Relaxed surfaces of TeO2 (P21/m)

Miller indices refer to the conventional cell with roughly a = 5.4 Å, b = 3.9 Å, c = 4.3 Å, beta = 105.5°. A slab's termination, or an adsorbate's site, needn't be the most stable one. Unless it was free, the lattice is the bulk crystal's, which may come from another functional.

A (001) slab (16 O and 8 Te atoms), relaxed in r2SCAN+D4:
24
Lattice="4.0043 0 0 0 5.3664 0 0 0 29.4922" pbc="T T F"
O 3.003 0.306 7.118
Te 1.001 2.135 7.583
O 3.003 2.843 7.859
O 1.001 4 8.359
Te 3.003 4.69 8.656
O 1.001 1.205 9.149
O 3.003 3.744 11.517
Te 1.001 0.246 12.017
O 3.003 0.939 12.299
O 1.001 2.102 12.792
Te 3.003 2.792 13.077
O 1.001 4.665 13.579
O 3.003 1.816 15.913
Te 1.001 3.69 16.416
O 3.003 4.38 16.7
O 1.001 0.176 17.194
Te 3.003 0.869 17.475
O 1.001 2.737 17.975
O 3.003 5.276 20.343
Te 1.001 1.792 20.836
O 3.003 2.482 21.134
O 1.001 3.638 21.633
Te 3.003 4.346 21.909
O 1.001 0.809 22.374
